Relaxed point defects in Ag3InP2O8 (C2/m)

Each is one defect in a periodic cell, named by the atoms that it adds and removes. Nearby atoms may have rearranged, and its site needn't be the most stable one. Unless it was free, the lattice is the bulk crystal's, which may come from another functional.

F in place of one O atom (Ag24FIn8O63P16, charge -1), loosely relaxed in r2SCAN:
112
Lattice="0 -11.0393 0 -8.169 -5.5197 -7.3104 9.2924 -5.5197 -7.3666" pbc="T T T"
O 0.378 -15.119 -12.597
O 0.341 -9.698 -12.582
P -0.433 -19.4 -12.516
P -0.37 -13.76 -12.491
O 0.621 -18.25 -12.371
O 0.714 -12.665 -12.287
P 3.984 -10.795 -11.989
O -1.41 -19.35 -11.357
O 2.93 -16.45 -11.355
O -1.374 -13.769 -11.359
In 0.858 -16.526 -11.025
In -3.472 -13.872 -11.012
In 5.186 -13.618 -10.943
In 0.854 -10.986 -10.926
In 5.285 -19.049 -10.827
O -1.247 -16.618 -10.842
O 3.023 -10.904 -10.845
O -1.238 -11.059 -10.676
O 3.188 -8.164 -10.593
O 3.118 -13.741 -10.545
O -3.349 -17.639 -9.868
P -2.209 -16.627 -9.657
O -3.299 -12.166 -9.718
O 1.074 -14.895 -9.601
O 5.479 -11.877 -9.644
O 1.125 -9.285 -9.608
O 5.487 -17.381 -9.515
O -2.838 -15.218 -9.459
P -2.246 -11.046 -9.546
O -3.019 -9.699 -9.485
P 2.179 -8.144 -9.463
O 1.373 -17.859 -9.435
P 6.588 -16.273 -9.418
O 5.847 -14.913 -9.381
P 2.103 -13.739 -9.425
O 1.268 -12.432 -9.387
P 6.604 -10.807 -9.415
O 5.93 -9.415 -9.259
Ag -5.189 -11.212 -8.635
Ag -0.677 -8.446 -8.476
O -5.707 -8.207 -8.466
O -1.464 -16.999 -8.36
Ag -5.291 -16.875 -8.419
Ag 3.793 -11.2 -8.366
Ag 3.751 -16.7 -8.332
Ag -0.699 -14.151 -8.343
O -5.886 -13.597 -8.227
O -1.545 -11.227 -8.187
O 7.326 -16.437 -8.088
O 2.807 -13.883 -8.071
O 7.318 -11.145 -8.095
O 2.897 -8.266 -8.111
Ag -7.897 -16.383 -7.454
Ag 0.506 -5.604 -7.366
Ag -4.011 -14.686 -7.315
Ag 4.892 -14.134 -7.255
Ag 0.566 -11.458 -7.333
Ag -3.931 -8.961 -7.298
Ag 4.959 -8.715 -7.166
Ag -3.11 -6.211 -6.745
Ag -7.198 -13.096 -6.577
Ag -2.971 -11.701 -6.638
O 2.638 -10.858 -6.576
O -1.853 -8.374 -6.567
O -1.905 -13.964 -6.482
O 6.991 -13.671 -6.535
O -6.054 -10.823 -6.497
O 7.072 -7.978 -6.518
O 2.58 -5.449 -6.512
Ag -6.775 -7.659 -6.41
Ag 1.639 -8.498 -6.336
Ag 1.819 -13.98 -6.093
Ag 6.297 -11.141 -6.079
Ag 6.275 -5.572 -6.09
F -6.23 -4.686 -5.768
O 4.126 -12.495 -5.385
O -0.275 -6.874 -5.371
O -0.312 -12.398 -5.35
O 4.147 -7.028 -5.331
P -1.097 -13.739 -5.185
P 3.35 -11.156 -5.241
P -1.103 -8.184 -5.242
P 3.352 -5.705 -5.204
O -4.457 -12.14 -5.092
P -5.366 -10.865 -5.122
O -0.071 -9.332 -5.063
O -4.807 -6.644 -5.102
O 4.423 -10.051 -5.023
O -4.449 -9.631 -5.01
O 4.413 -4.573 -5.048
O -0.047 -3.83 -5.038
O -4.185 -4.286 -4.587
O 2.331 -11.196 -4.124
O -2.059 -8.076 -4.076
O -1.977 -13.622 -3.966
O 2.378 -5.727 -4.044
In 0.245 -11.05 -3.778
In 0.255 -5.576 -3.782
In 4.648 -2.824 -3.768
O 2.513 -2.95 -3.649
O 2.607 -8.453 -3.383
O -1.78 -10.869 -3.237
O -1.741 -5.34 -3.216
O 0.547 -12.847 -2.546
O 0.515 -7.297 -2.491
P 1.622 -2.92 -2.415
P 1.591 -8.391 -2.269
O 0.829 -9.739 -2.166
O 0.89 -4.271 -2.211
Ag -1.228 -8.019 -1.153
Ag -1.045 -2.278 -1.018
Ag 0.032 -4.738 -0.054

F in place of one O atom (Ag24FIn8O63P16, charge +1), relaxed in r2SCAN:
112
Lattice="0 -11.0393 0 -8.169 -5.5197 -7.3104 9.2924 -5.5197 -7.3666" pbc="T T T"
Ag 2.269 -13.702 -13.577
O 0.178 -15.289 -12.602
O 0.201 -9.781 -12.628
P -0.492 -19.426 -12.484
P -0.51 -13.902 -12.457
O 0.636 -18.362 -12.322
O 0.623 -12.84 -12.32
O 2.839 -11.019 -11.617
O 2.89 -16.526 -11.42
O -1.409 -19.383 -11.28
O -1.423 -13.843 -11.246
In 0.823 -16.621 -10.992
In -3.524 -13.855 -10.954
In 0.814 -11.109 -10.991
In -3.515 -8.32 -10.954
O -1.271 -16.646 -10.659
O 3.168 -13.82 -10.672
O -1.262 -11.127 -10.624
O 3.159 -8.375 -10.631
O 5.398 -11.994 -9.774
O 5.362 -17.552 -9.698
O 1.072 -14.884 -9.723
O 1.073 -9.415 -9.668
P 6.539 -10.944 -9.573
O -3.229 -17.769 -9.527
P -2.201 -16.599 -9.459
P 6.514 -16.522 -9.518
P 2.173 -13.806 -9.527
O -3.253 -12.229 -9.542
O 5.868 -9.554 -9.456
P 2.158 -8.309 -9.499
O 1.406 -17.988 -9.428
O -3.031 -15.284 -9.393
O 5.855 -15.117 -9.378
O 1.46 -12.428 -9.415
P -2.212 -11.074 -9.446
O -3.027 -9.752 -9.399
Ag -5.206 -16.476 -8.99
Ag -0.713 -13.85 -8.574
Ag 7.874 -13.612 -8.631
Ag -5.126 -10.97 -8.581
Ag -0.724 -8.254 -8.529
Ag 7.977 -8.192 -8.49
Ag 3.729 -16.794 -8.332
Ag 3.88 -11.378 -8.296
O 7.264 -16.854 -8.217
O -1.41 -16.749 -8.153
O 2.877 -14.081 -8.184
O 7.247 -11.256 -8.242
O -5.905 -14.03 -8.067
O -1.454 -11.222 -8.113
O 2.851 -8.505 -8.135
O -5.868 -8.34 -8.065
Ag 0.607 -16.31 -7.381
Ag -3.806 -13.393 -7.373
Ag 0.609 -10.719 -7.401
Ag -3.747 -8.297 -7.362
Ag 4.898 -8.652 -7.293
Ag 4.891 -14.158 -7.235
O -1.737 -13.777 -6.574
O 2.658 -10.972 -6.561
F -5.885 -5.424 -6.617
O 6.925 -13.605 -6.48
O -6.096 -10.822 -6.544
O -1.73 -8.001 -6.468
O 6.888 -8.092 -6.444
O 2.605 -5.387 -6.442
Ag 1.736 -13.644 -6.328
Ag -7.053 -13.424 -6.329
Ag 1.738 -8.083 -6.291
Ag 6.226 -11.154 -6.163
Ag -2.548 -10.891 -6.198
Ag 6.185 -5.659 -6.199
Ag -2.336 -5.501 -6.056
O -4.685 -12.429 -5.271
O -0.308 -9.654 -5.255
O -4.571 -6.92 -5.252
P -1.019 -13.834 -5.221
O 4.133 -12.442 -5.2
P 3.355 -11.101 -5.194
P -5.405 -11.05 -5.189
O 4.115 -6.927 -5.196
O -0.2 -4.12 -5.197
O 0.029 -12.684 -5.126
P -1.006 -8.273 -5.14
P -5.268 -5.575 -5.137
P 3.366 -5.571 -5.118
O -4.292 -9.977 -5
O 4.403 -9.965 -5.048
O 0.118 -7.212 -4.961
O 4.445 -4.455 -5.022
O -4.282 -4.428 -5.045
O -1.999 -13.735 -4.07
O 2.323 -11.02 -4.083
O -1.971 -8.216 -3.968
O 2.425 -5.497 -3.924
In -4.076 -13.742 -3.675
In 0.223 -11.061 -3.712
In -4.058 -8.309 -3.639
In 0.329 -5.493 -3.628
O -1.782 -5.505 -3.369
O -1.849 -11.05 -3.347
O 2.561 -2.762 -3.256
O 2.559 -8.336 -3.247
O 0.491 -9.403 -2.278
O 0.513 -3.82 -2.223
O 0.799 -12.375 -2.081
P 1.557 -8.271 -2.118
P 1.577 -2.682 -2.11
O 0.799 -6.919 -2.046
Ag -0.09 -10.348 -0.09
Ag -0.022 -5.181 -0.05

F in place of one O atom (Ag24FIn8O63P16, charge +1), relaxed in HSE06:
112
Lattice="0 -11.0393 0 -8.169 -5.5197 -7.3104 9.2924 -5.5197 -7.3666" pbc="T T T"
Ag 2.353 -18.986 -13.564
Ag 2.43 -13.81 -13.377
O 0.265 -15.246 -12.572
O 0.263 -9.751 -12.607
P -0.478 -19.424 -12.52
P -0.481 -13.888 -12.503
O 0.599 -18.318 -12.36
O 0.594 -12.778 -12.369
O 2.897 -16.552 -11.456
O 2.86 -11.026 -11.542
O -1.427 -19.386 -11.344
O -1.432 -13.841 -11.323
In 0.838 -16.624 -10.994
In -3.518 -13.829 -10.979
In 0.799 -11.111 -10.993
In -3.516 -8.315 -10.959
O -1.254 -16.648 -10.647
O 3.155 -13.832 -10.648
O -1.27 -11.13 -10.601
O 3.157 -8.357 -10.623
O 5.379 -17.559 -9.684
O 5.422 -12.022 -9.744
O 1.127 -14.963 -9.647
O 1.118 -9.465 -9.638
O 1.362 -18.03 -9.455
O -3.181 -17.8 -9.508
P -2.202 -16.596 -9.464
P 6.498 -16.503 -9.507
O -3.075 -15.314 -9.473
P 2.165 -13.826 -9.496
O -3.236 -12.262 -9.519
P 6.523 -10.944 -9.54
O 5.82 -9.572 -9.472
P 2.157 -8.325 -9.487
O 5.817 -15.117 -9.406
O 1.384 -12.488 -9.449
P -2.235 -11.079 -9.433
O -3.08 -9.781 -9.444
Ag -5.219 -16.531 -9.045
Ag -5.175 -11.006 -8.668
Ag -0.761 -13.808 -8.644
Ag -0.753 -8.257 -8.593
Ag 3.578 -16.723 -8.523
Ag 3.715 -11.294 -8.464
O 7.226 -16.789 -8.195
O 2.878 -14.002 -8.154
O 7.212 -11.202 -8.197
O -1.444 -16.654 -8.142
O -5.913 -14.019 -8.066
O -1.504 -11.167 -8.095
O 2.848 -8.469 -8.128
O -5.882 -8.254 -8.046
Ag -3.793 -13.691 -7.378
Ag 0.574 -10.867 -7.388
Ag -3.762 -8.354 -7.354
Ag 0.583 -16.422 -7.348
Ag 4.9 -14.039 -7.26
Ag 4.906 -8.534 -7.319
O -1.727 -13.794 -6.571
O 2.627 -11.038 -6.567
O -6.081 -10.882 -6.573
F -5.93 -5.419 -6.559
O 6.967 -13.676 -6.536
O 6.946 -8.165 -6.513
O -1.727 -8.063 -6.508
O 2.603 -5.45 -6.486
Ag 1.897 -13.743 -6.09
Ag 1.867 -8.16 -6.119
Ag 6.246 -5.684 -6.098
Ag 6.284 -11.163 -6.049
Ag -2.428 -10.999 -6.01
Ag -2.328 -5.487 -6.018
O -4.596 -12.377 -5.258
P -1.014 -13.807 -5.221
O -0.02 -12.617 -5.155
O 4.188 -12.365 -5.158
P 3.342 -11.071 -5.217
P -5.386 -11.04 -5.215
O -0.247 -9.597 -5.224
P -1.01 -8.251 -5.172
O -4.558 -6.876 -5.225
O 4.178 -6.85 -5.173
P 3.354 -5.54 -5.159
O -0.153 -4.055 -5.162
O -4.351 -9.9 -5.05
O 4.32 -9.877 -5.125
P -5.281 -5.551 -5.107
O 4.361 -4.366 -5.093
O 0.054 -7.134 -5.018
O -4.326 -4.382 -5.047
O -2.002 -13.728 -4.076
O 2.324 -11.011 -4.089
O -1.99 -8.206 -4.013
O 2.401 -5.489 -3.978
In -4.077 -13.719 -3.661
In 0.226 -11.044 -3.714
In -4.063 -8.295 -3.637
In 0.315 -5.486 -3.63
O -1.844 -11.037 -3.321
O -1.775 -5.494 -3.316
O 2.568 -8.325 -3.24
O 2.565 -2.748 -3.235
O 0.52 -9.422 -2.268
O 0.573 -3.869 -2.18
O 0.747 -12.411 -2.12
P 1.564 -8.278 -2.114
O 0.789 -6.941 -2.074
P 1.576 -2.685 -2.088
Ag -1.428 -8.076 -1.331
Ag -1.361 -2.646 -1.25
Ag -0.097 -10.391 -0.106
Ag -0.024 -5.252 -0.035

F in place of one O atom (Ag24FIn8O63P16, charge -1), relaxed in HSE06:
112
Lattice="0 -11.0393 0 -8.169 -5.5197 -7.3104 9.2924 -5.5197 -7.3666" pbc="T T T"
O 0.428 -15.111 -12.56
P -0.42 -19.398 -12.5
P -0.35 -13.774 -12.49
O 0.345 -9.693 -12.529
O 0.63 -18.255 -12.36
O 0.699 -12.649 -12.302
P 3.955 -10.826 -11.944
O -1.413 -19.335 -11.353
O -1.363 -13.768 -11.363
O 2.934 -16.469 -11.334
In 0.857 -16.551 -10.996
O -1.25 -16.602 -10.857
In 5.2 -13.659 -10.915
In 0.835 -11.004 -10.895
In 5.302 -19.078 -10.81
O 3.004 -10.924 -10.791
O -1.262 -11.047 -10.658
O 3.134 -13.74 -10.465
O 3.216 -8.183 -10.503
O -3.308 -17.658 -9.846
P -2.203 -16.604 -9.664
O -3.279 -12.2 -9.676
O 5.513 -11.953 -9.585
O 1.12 -9.308 -9.59
O -2.866 -15.216 -9.514
O 1.12 -14.955 -9.549
P -2.277 -11.041 -9.536
O -3.093 -9.727 -9.513
O 1.381 -17.889 -9.406
O 5.552 -17.48 -9.425
P 6.614 -16.344 -9.386
O 5.832 -15.006 -9.389
P 2.087 -13.757 -9.374
O 1.198 -12.488 -9.37
P 6.621 -10.87 -9.406
P 2.174 -8.18 -9.4
O 5.948 -9.482 -9.279
Ag 3.553 -16.521 -8.659
Ag -5.248 -11.197 -8.713
Ag -0.809 -8.293 -8.701
Ag -0.871 -13.859 -8.598
O -1.434 -16.921 -8.381
Ag 3.709 -11.11 -8.447
O -5.824 -8.366 -8.391
Ag -5.177 -17.037 -8.338
O -5.879 -13.601 -8.277
O -1.564 -11.174 -8.186
O 7.382 -16.437 -8.074
O 7.341 -11.154 -8.082
O 2.774 -13.865 -8.013
O 2.841 -8.34 -8.043
Ag -7.815 -16.488 -7.573
Ag -8.09 -10.377 -7.351
Ag 0.49 -16.397 -7.348
Ag -4.035 -14.727 -7.323
Ag 4.91 -13.972 -7.305
Ag 0.496 -10.989 -7.33
Ag -3.918 -8.831 -7.297
Ag 4.955 -8.574 -7.234
O -1.933 -13.888 -6.554
O 2.604 -10.914 -6.58
O -1.819 -8.399 -6.633
Ag -2.951 -6.13 -6.598
O 2.632 -5.473 -6.601
O 7.022 -13.692 -6.523
Ag -7.106 -13.222 -6.5
Ag -2.816 -11.532 -6.45
O -6.046 -10.924 -6.475
O 7.097 -8.046 -6.518
Ag -6.719 -7.709 -6.291
Ag 1.85 -13.872 -5.985
Ag 6.338 -11.11 -6.032
Ag 1.895 -8.333 -5.984
Ag 6.373 -5.557 -6.017
F -6.293 -4.763 -5.706
O -0.217 -12.515 -5.357
O 4.157 -12.442 -5.358
O -0.199 -7.007 -5.385
P -1.113 -13.79 -5.266
P 3.339 -11.129 -5.256
P -1.093 -8.275 -5.295
O 4.2 -6.949 -5.319
P 3.367 -5.641 -5.278
O -0.156 -3.963 -5.185
P -5.366 -10.896 -5.106
O 4.373 -9.985 -5.085
O -0.135 -9.472 -5.131
O 4.394 -4.486 -5.124
O -4.417 -12.123 -5.027
O -4.503 -9.625 -5.028
O -4.811 -6.665 -5.02
O -4.239 -4.298 -4.57
O -2.073 -8.137 -4.151
O 2.338 -11.175 -4.127
O 2.366 -5.661 -4.135
O -1.985 -13.672 -4.039
In 4.644 -13.849 -3.785
In 0.25 -11.103 -3.787
In 0.235 -5.616 -3.847
In 4.69 -8.325 -3.729
O 2.515 -2.915 -3.579
O 2.581 -8.399 -3.438
O -1.771 -10.938 -3.218
O -1.743 -5.429 -3.216
O 0.545 -12.836 -2.492
O 0.515 -7.275 -2.493
P 1.571 -2.948 -2.391
P 1.58 -8.377 -2.3
O 0.783 -4.267 -2.301
O 0.808 -9.707 -2.222
Ag -1.222 -8.047 -1.156
Ag -1.163 -2.404 -1.11

One In vacancy (Ag24In7O64P16, net moment 1 μB), relaxed in r2SCAN:
111
Lattice="0 11.0393 0 8.169 -5.5197 7.3104 1.1234 11.0393 -14.677" pbc="T T T"
Ag 2.373 13.487 -13.362
Ag 2.546 19.305 -13.376
O 2.935 11.084 -11.367
O 2.919 16.622 -11.409
In 5.209 13.781 -10.978
In 0.845 16.552 -11.04
In 5.218 19.221 -10.963
O 3.17 8.298 -10.574
O 3.135 13.858 -10.58
O 5.343 12.004 -9.67
O 1.008 18.309 -9.748
O 5.453 17.518 -9.607
P 6.484 10.929 -9.497
O 1.025 12.922 -9.51
P 2.156 8.271 -9.438
O 5.758 9.563 -9.367
P 2.134 13.958 -9.432
O 1.503 15.386 -9.36
Ag 3.255 11.037 -9.254
O 5.718 15.032 -9.261
O 1.512 9.653 -9.211
P 6.477 16.41 -9.231
Ag 3.567 16.553 -8.598
O 7.234 11.267 -8.202
O 2.84 7.816 -8.115
O 2.902 13.724 -8.082
O 6.964 16.661 -7.789
Ag 0.673 11.353 -7.538
Ag 0.624 5.877 -7.408
Ag 4.908 8.276 -7.353
Ag 4.903 13.783 -7.364
Ag 9.228 10.543 -7.312
Ag 9.186 16.089 -7.252
O 2.874 10.901 -6.934
O 6.918 13.811 -6.698
O 6.998 8.712 -6.65
O 2.625 5.237 -6.527
Ag 1.644 13.974 -6.295
Ag 1.802 8.538 -6.244
Ag 6.278 11.011 -6.126
O 8.354 6.889 -5.562
Ag 6.611 5.491 -5.478
P 3.364 11.155 -5.489
O 4.132 12.529 -5.469
O 4.061 6.972 -5.365
O 8.391 12.211 -5.418
P 7.703 13.612 -5.355
P 7.681 8.258 -5.325
O 8.774 14.691 -5.291
P 3.359 5.594 -5.225
O 4.375 10.038 -5.109
O 4.505 4.532 -5.03
O 8.817 9.276 -5.013
O 2.211 11.213 -4.51
O 6.661 8.205 -4.203
O 6.708 13.686 -4.202
O 2.373 5.589 -4.062
In 4.634 8.313 -3.744
In 4.653 13.769 -3.743
O 6.955 5.453 -3.377
O 2.598 8.439 -3.357
O 6.942 10.948 -3.367
O 2.613 2.811 -3.29
O 4.822 6.529 -2.453
O 0.511 7.343 -2.46
O 4.822 11.995 -2.465
O 0.506 12.793 -2.406
P 5.927 5.45 -2.265
P 1.602 2.829 -2.159
P 1.628 8.395 -2.189
P 5.963 10.96 -2.208
O 5.218 4.054 -2.127
O 0.903 4.221 -2.057
O 5.281 9.559 -2.077
O 0.973 9.804 -2.03
Ag 7.456 2.92 -1.293
Ag 3.132 5.64 -1.154
Ag 7.392 8.245 -1.157
Ag 3.231 11.247 -1.003
O 6.645 5.708 -0.919
O 2.308 8.021 -0.861
O 6.655 11.303 -0.88
O 2.256 2.525 -0.793
Ag 4.292 2.992 0.022
Ag 4.262 8.593 0.036
O 6.42 2.986 0.787
O 2.104 5.241 0.789
O 2.109 -0.173 0.853
O 6.355 8.524 0.865
Ag 5.606 5.484 1.051
Ag 5.681 0.011 1.168
O 7.812 1.291 2.012
O 7.711 6.741 1.998
O 3.553 6.903 2.025
O 3.648 1.357 2.09
P 7.117 2.689 2.131
P 2.797 5.535 2.129
P 2.847 0.013 2.206
P 7.077 8.159 2.174
O 3.885 -1.135 2.363
O 8.228 3.755 2.352
O 3.894 4.456 2.38
O 8.215 9.198 2.41
O 6.144 2.704 3.297
O 6.143 8.127 3.371
In 8.446 -0.006 3.637
In 8.449 5.513 3.635
O 6.334 -0.091 4.004
O 6.502 5.342 4.457
Ag 6.987 2.549 6.14
Ag 6.906 -3.065 6.166

One interstitial H atom (Ag24HIn8O64P16, charge -1), relaxed in r2SCAN:
113
Lattice="0 -11.0393 0 -8.169 -5.5197 -7.3104 9.2924 -5.5197 -7.3666" pbc="T T T"
Ag 1.188 -21.627 -14.542
P -0.401 -19.205 -12.553
O 0.476 -17.931 -12.564
O 0.624 -14.811 -12.468
P -0.403 -13.636 -12.54
O 0.406 -12.326 -12.541
O 0.589 -9.365 -12.448
O -1.41 -19.225 -11.423
O -1.403 -13.68 -11.401
O 2.957 -16.444 -11.235
O -1.258 -16.451 -10.974
In 0.853 -16.44 -11.038
In 0.821 -10.922 -10.959
O 2.932 -10.921 -11.029
In 5.171 -8.287 -10.965
In 5.181 -13.83 -10.939
O -1.282 -10.935 -10.761
O 3.082 -13.695 -10.578
O 3.083 -8.153 -10.594
O -3.283 -17.563 -9.936
O -3.325 -12.044 -9.76
P -2.148 -16.544 -9.737
O 5.495 -15.556 -9.665
O 1.069 -14.862 -9.566
P -2.225 -10.969 -9.571
O 5.468 -10.011 -9.647
P 6.56 -16.664 -9.463
O -2.798 -15.145 -9.484
P 6.535 -11.116 -9.474
O 1.037 -9.266 -9.55
P 2.08 -8.11 -9.458
O 5.794 -18.015 -9.378
O 1.296 -17.824 -9.439
P 2.077 -13.678 -9.443
O 1.221 -12.391 -9.412
O -2.923 -9.592 -9.391
O 5.8 -12.489 -9.339
O -1.328 -16.942 -8.506
Ag -5.294 -16.844 -8.545
Ag 3.675 -16.276 -8.481
Ag -0.847 -13.718 -8.522
Ag 3.611 -10.707 -8.486
Ag -0.893 -8.238 -8.495
O -1.461 -11.31 -8.278
Ag -4.984 -11.249 -8.339
O -5.718 -13.677 -8.173
O 7.301 -10.884 -8.162
O -5.72 -8.862 -8.202
O 7.281 -16.455 -8.125
O 2.817 -13.845 -8.1
O 2.817 -8.283 -8.11
Ag 0.485 -16.1 -7.458
Ag -3.811 -14.826 -7.318
Ag 4.919 -13.045 -7.345
Ag -8.076 -10.692 -7.308
Ag 0.459 -10.685 -7.323
Ag -3.806 -7.811 -7.314
Ag 4.918 -7.701 -7.346
H -3.805 -5.878 -7.315
O 7.031 -13.819 -6.592
O 7.024 -8.26 -6.578
O 2.56 -5.433 -6.564
O -1.902 -13.681 -6.46
O 2.54 -10.897 -6.523
O -6.154 -11.305 -6.351
O -1.896 -8.869 -6.426
Ag 1.477 -7.986 -6.436
Ag 1.611 -13.565 -6.329
Ag -2.636 -11.252 -6.296
Ag 6.129 -5.202 -6.251
Ag 6.223 -10.697 -6.21
Ag -6.773 -13.715 -6.109
Ag -6.728 -8.23 -6.134
O -6.284 -5.892 -6.13
Ag -2.32 -5.802 -6.089
O 4.041 -12.5 -5.346
O -0.322 -7.239 -5.291
O 4.051 -6.984 -5.308
O -0.427 -4.318 -5.296
P -1.137 -13.972 -5.164
P 3.307 -11.126 -5.212
O -4.697 -9.581 -5.241
P 3.281 -5.635 -5.227
P -5.392 -10.959 -5.059
P -1.118 -8.594 -5.129
O -4.818 -4.095 -5.149
O -0.01 -12.905 -4.982
O 4.374 -10.021 -5.041
O -0.048 -9.695 -4.98
O 4.345 -4.523 -5.026
O -4.29 -12.032 -4.866
P -5.467 -5.495 -4.897
O -4.334 -6.514 -4.694
O 2.279 -5.68 -4.09
O -2.052 -13.959 -3.963
O 2.373 -11.197 -4.024
O -2.028 -8.476 -3.93
In 4.662 -13.838 -3.747
In 4.678 -8.295 -3.723
In 0.219 -5.741 -3.743
In 0.332 -11.262 -3.58
O 2.608 -8.448 -3.358
O 2.578 -2.964 -3.391
O -1.82 -5.67 -3.293
O -1.727 -11.192 -3.231
O 0.561 -7.393 -2.352
O 0.605 -4.186 -2.332
P 1.689 -8.457 -2.16
P 1.669 -3.079 -2.19
O 0.983 -9.843 -2.023
O 0.868 -1.726 -2.036
Ag -1.038 -8.021 -0.977
Ag -0.924 -2.454 -0.882

One interstitial H atom (Ag24HIn8O64P16, charge +1), loosely relaxed in r2SCAN:
113
Lattice="0 -11.0393 0 -8.169 -5.5197 -7.3104 9.2924 -5.5197 -7.3666" pbc="T T T"
O 0.155 -15.487 -12.692
O 0.192 -9.919 -12.708
P -0.538 -14.102 -12.633
P -0.449 -19.557 -12.535
O 0.606 -13.036 -12.512
O 0.693 -18.512 -12.316
O 2.902 -16.638 -11.385
O -1.454 -13.968 -11.443
O 2.852 -11.095 -11.402
O -1.312 -8.488 -11.268
In 0.81 -11.38 -11.2
In 0.845 -16.699 -11.049
In 5.193 -13.844 -11.023
In -3.446 -8.266 -10.959
In -3.483 -13.786 -10.946
O -1.214 -11.205 -10.689
O -1.205 -16.733 -10.623
O 3.134 -13.901 -10.625
O 3.121 -8.4 -10.553
H 0.013 -9.021 -10.225
O 0.873 -9.45 -9.939
O -3.284 -10.055 -9.77
O 5.414 -17.638 -9.692
O -3.283 -15.551 -9.729
O 5.41 -12.103 -9.701
O 1.177 -15.157 -9.611
P -2.199 -16.636 -9.487
P 6.527 -16.547 -9.526
P 2.134 -13.954 -9.496
O 1.236 -12.66 -9.527
P -2.179 -11.116 -9.523
P 6.509 -11.005 -9.548
P 2.061 -8.421 -9.505
O 5.807 -15.176 -9.421
O 5.781 -9.637 -9.432
O 1.311 -7.074 -9.38
O -2.952 -17.993 -9.345
O -2.902 -12.481 -9.341
Ag -5.019 -16.363 -8.455
Ag -4.963 -10.834 -8.424
Ag 3.9 -17.184 -8.209
O 7.269 -16.818 -8.202
O -5.862 -13.904 -8.159
Ag 3.913 -11.67 -8.156
O 7.262 -11.275 -8.229
O -1.447 -10.768 -8.211
O 2.528 -8.929 -8.153
O -5.812 -8.443 -8.215
O -1.496 -16.338 -8.147
O 2.806 -13.992 -8.115
Ag -0.363 -13.179 -8.104
Ag -0.256 -7.47 -7.884
Ag 4.952 -14.436 -7.386
Ag 4.781 -8.859 -7.427
Ag 0.682 -15.815 -7.338
Ag -3.807 -13.54 -7.328
Ag 0.641 -10.537 -7.302
Ag -3.798 -7.992 -7.312
O 6.895 -8.34 -6.647
O 6.931 -13.68 -6.479
O -1.74 -13.387 -6.455
O -6.086 -10.928 -6.513
O 2.656 -5.741 -6.513
O -6.129 -5.473 -6.533
Ag -7.054 -13.519 -6.4
O 2.629 -11.283 -6.434
Ag -2.678 -10.651 -6.382
Ag -7.006 -8.143 -6.42
O -1.745 -7.936 -6.412
Ag -2.746 -5.098 -6.38
Ag 6.183 -5.916 -6.252
Ag 6.19 -11.311 -6.236
Ag 1.955 -13.639 -5.981
Ag 1.985 -8.14 -5.962
O 4.038 -9.553 -5.277
O -0.345 -4.078 -5.293
O 4.086 -4.043 -5.293
O -4.671 -12.518 -5.235
P -5.396 -11.148 -5.158
O -0.318 -9.617 -5.239
O -4.68 -6.989 -5.225
P -5.438 -5.638 -5.175
P 3.357 -5.413 -5.159
P -1.031 -13.727 -5.126
P 3.352 -10.941 -5.107
P -1.023 -8.239 -5.082
O -4.306 -10.051 -4.964
O -4.371 -4.515 -4.986
O 0.091 -12.69 -4.896
O 4.464 -12 -4.886
O 0.096 -7.184 -4.895
O 4.435 -6.502 -4.916
O 2.332 -5.356 -4.057
O -2.021 -13.752 -3.981
O 2.362 -10.88 -3.969
O -2.006 -8.239 -3.93
In 0.25 -5.419 -3.689
In -4.1 -2.809 -3.671
In 0.271 -10.953 -3.646
O -1.835 -5.512 -3.356
O 2.605 -2.596 -3.372
O -1.812 -11.066 -3.325
O 2.588 -8.106 -3.32
O 0.494 -9.193 -2.371
O 0.514 -3.68 -2.421
P 1.583 -8.094 -2.184
P 1.618 -2.598 -2.221
O 0.85 -6.735 -2.058
O 0.891 -12.279 -2.045
Ag -1.325 -8.158 -1.203
Ag -1.261 -2.712 -1.243
Ag 0.041 -10.574 -0.184
Ag 0.049 -5.181 -0.154
